Relaxed structures: Fm-3m MgS(100) on Pnma Sr2Si(001)

6 cells of MgS(100) on 2 of Sr2Si(001), with [001] along [010]; the film is strained by +4.1% and −1.1% in the plane and −0.6% along its normal. The learned potential PET-MAD placed the film on the substrate, for up to three pairs of terminations. DFT then relaxed up to 6 Å on each side of the interface, with the rest of the substrate held and the rest of the film rigid, and the same atoms of each slab alone.

The interface (42 Mg, 42 S, 20 Si and 40 Sr atoms), relaxed in r2SCAN+rVV10:
144
Lattice="5.1204 0 0 0 16.1815 0 0 0 53.76" pbc="T T F"
Sr 3.841 3.73 6.673
Sr 3.841 11.821 6.673
Sr 1.273 7.057 7.304
Sr 1.273 15.148 7.304
Si 1.279 2.076 7.453
Si 1.279 10.166 7.453
Sr 3.838 1.156 9.04
Sr 3.838 9.247 9.04
Si 3.834 6.065 9.094
Si 3.834 14.156 9.094
Sr 1.278 4.011 9.885
Sr 1.278 12.102 9.885
Sr 1.283 8.001 11.337
Sr 1.283 16.092 11.337
Si 3.84 2.051 12.045
Si 3.84 10.142 12.045
Sr 3.84 5.275 12.282
Sr 3.84 13.366 12.282
Sr 1.28 2.816 13.771
Sr 1.28 10.907 13.771
Si 1.28 6.04 14.007
Si 1.28 14.13 14.007
Sr 3.84 0.155 14.703
Sr 3.84 8.246 14.703
Sr 3.84 4.2 16.13
Sr 3.84 12.291 16.13
Si 1.28 1.994 16.825
Si 1.28 10.085 16.825
Sr 1.28 6.861 17.062
Sr 1.28 14.952 17.062
Sr 3.84 1.23 18.55
Sr 3.84 9.32 18.55
Si 3.84 6.096 18.787
Si 3.84 14.187 18.787
Sr 1.28 3.891 19.483
Sr 1.28 11.981 19.483
Sr 1.28 7.936 20.91
Sr 1.28 16.027 20.91
Si 3.84 2.051 21.605
Si 3.84 10.142 21.605
Sr 3.84 5.275 21.842
Sr 3.84 13.366 21.842
Sr 1.28 2.816 23.33
Sr 1.28 10.907 23.33
Si 1.28 6.04 23.567
Si 1.28 14.13 23.567
Sr 3.895 0.135 24.267
Sr 3.783 8.225 24.267
Sr 3.766 4.079 25.657
Sr 3.905 12.17 25.655
Si 1.241 1.993 26.449
Si 1.308 10.085 26.449
Sr 1.162 6.958 26.557
Sr 1.388 15.048 26.556
Si 3.683 5.977 28.113
Si 3.985 14.066 28.112
Sr 3.877 1.09 28.404
Sr 3.791 9.185 28.404
Sr 1.191 4.176 28.799
Sr 1.354 12.271 28.8
Mg 3.11 6.127 30.678
Mg 4.544 14.213 30.681
S 2.462 2.723 31.257
S 0.062 10.813 31.251
S 4.942 0.378 31.456
S 2.704 8.469 31.457
S 0.258 5.594 31.558
S 2.269 13.684 31.555
Mg 2.335 0.187 31.732
Mg 0.191 8.277 31.733
Mg 5.005 2.997 31.799
Mg 2.639 11.084 31.799
Mg 5.03 0.117 34.143
Mg 2.52 3.005 34.132
Mg 0.055 5.619 34.122
Mg 2.614 8.207 34.143
Mg 0.003 11.096 34.133
Mg 2.468 13.71 34.121
S 2.477 0.254 34.177
S 5.084 2.889 34.197
S 2.615 5.604 34.188
S 0.046 8.347 34.177
S 2.559 10.98 34.196
S 5.029 13.695 34.186
Mg 2.541 0.219 36.745
S 5.102 0.219 36.745
S 2.541 2.916 36.745
Mg 5.102 2.916 36.745
Mg 2.541 5.613 36.745
S 5.102 5.613 36.745
S 2.541 8.31 36.745
Mg 5.102 8.31 36.745
Mg 2.541 11.007 36.745
S 5.102 11.007 36.745
S 2.541 13.704 36.745
Mg 5.102 13.704 36.745
S 2.541 0.219 39.32
Mg 5.102 0.219 39.32
Mg 2.541 2.916 39.32
S 5.102 2.916 39.32
S 2.541 5.613 39.32
Mg 5.102 5.613 39.32
Mg 2.541 8.31 39.32
S 5.102 8.31 39.32
S 2.541 11.007 39.32
Mg 5.102 11.007 39.32
Mg 2.541 13.704 39.32
S 5.102 13.704 39.32
Mg 2.541 0.219 41.896
S 5.102 0.219 41.896
S 2.541 2.916 41.896
Mg 5.102 2.916 41.896
Mg 2.541 5.613 41.896
S 5.102 5.613 41.896
S 2.541 8.31 41.896
Mg 5.102 8.31 41.896
Mg 2.541 11.007 41.896
S 5.102 11.007 41.896
S 2.541 13.704 41.896
Mg 5.102 13.704 41.896
S 2.541 0.215 44.442
S 5.101 2.912 44.442
S 2.541 5.609 44.442
S 5.101 8.306 44.442
S 2.541 11.003 44.442
S 5.101 13.7 44.442
Mg 5.101 0.222 44.517
Mg 2.541 2.919 44.517
Mg 5.101 5.616 44.517
Mg 2.541 8.313 44.517
Mg 5.101 11.01 44.517
Mg 2.541 13.707 44.517
Mg 2.539 0.222 46.932
Mg 5.1 2.919 46.932
Mg 2.539 5.616 46.932
Mg 5.1 8.313 46.932
Mg 2.539 11.01 46.932
Mg 5.1 13.707 46.932
S 5.1 0.216 47.112
S 2.54 2.913 47.112
S 5.1 5.61 47.112
S 2.54 8.307 47.112
S 5.1 11.004 47.112
S 2.54 13.701 47.112

The strained slab of Fm-3m MgS(100) alone (42 Mg and 42 S atoms), relaxed in r2SCAN+rVV10:
84
Lattice="5.1204 0 0 0 16.1815 0 0 0 28.8" pbc="T T F"
S 5.09 0.213 6.594
S 2.53 2.91 6.594
S 5.09 5.607 6.594
S 2.53 8.304 6.594
S 5.09 11.001 6.594
S 2.53 13.698 6.594
Mg 2.53 0.216 6.778
Mg 5.09 2.913 6.778
Mg 2.53 5.61 6.778
Mg 5.09 8.307 6.778
Mg 2.53 11.004 6.778
Mg 5.09 13.7 6.778
Mg 5.091 0.216 9.202
Mg 2.53 2.913 9.202
Mg 5.091 5.61 9.202
Mg 2.53 8.307 9.202
Mg 5.091 11.003 9.202
Mg 2.53 13.7 9.202
S 2.53 0.215 9.266
S 5.091 2.912 9.266
S 2.53 5.609 9.266
S 5.091 8.306 9.266
S 2.53 11.002 9.266
S 5.091 13.699 9.266
Mg 2.531 0.218 11.824
S 5.091 0.218 11.824
S 2.531 2.915 11.824
Mg 5.091 2.915 11.824
Mg 2.531 5.612 11.824
S 5.091 5.612 11.824
S 2.531 8.309 11.824
Mg 5.091 8.309 11.824
Mg 2.531 11.006 11.824
S 5.091 11.006 11.824
S 2.531 13.703 11.824
Mg 5.091 13.703 11.824
S 2.531 0.218 14.4
Mg 5.091 0.218 14.4
Mg 2.531 2.915 14.4
S 5.091 2.915 14.4
S 2.531 5.612 14.4
Mg 5.091 5.612 14.4
Mg 2.531 8.309 14.4
S 5.091 8.309 14.4
S 2.531 11.006 14.4
Mg 5.091 11.006 14.4
Mg 2.531 13.703 14.4
S 5.091 13.703 14.4
Mg 2.531 0.218 16.975
S 5.091 0.218 16.975
S 2.531 2.915 16.975
Mg 5.091 2.915 16.975
Mg 2.531 5.612 16.975
S 5.091 5.612 16.975
S 2.531 8.309 16.975
Mg 5.091 8.309 16.975
Mg 2.531 11.006 16.975
S 5.091 11.006 16.975
S 2.531 13.703 16.975
Mg 5.091 13.703 16.975
S 2.531 0.214 19.521
S 5.091 2.911 19.521
S 2.531 5.608 19.521
S 5.091 8.305 19.521
S 2.531 11.002 19.521
S 5.091 13.699 19.521
Mg 5.091 0.221 19.596
Mg 2.531 2.918 19.596
Mg 5.091 5.615 19.596
Mg 2.531 8.312 19.596
Mg 5.091 11.009 19.596
Mg 2.531 13.706 19.596
Mg 2.529 0.221 22.012
Mg 5.09 2.918 22.012
Mg 2.529 5.615 22.012
Mg 5.09 8.312 22.012
Mg 2.529 11.009 22.012
Mg 5.09 13.706 22.012
S 5.09 0.215 22.192
S 2.53 2.912 22.192
S 5.09 5.609 22.192
S 2.53 8.306 22.192
S 5.09 11.003 22.192
S 2.53 13.7 22.192
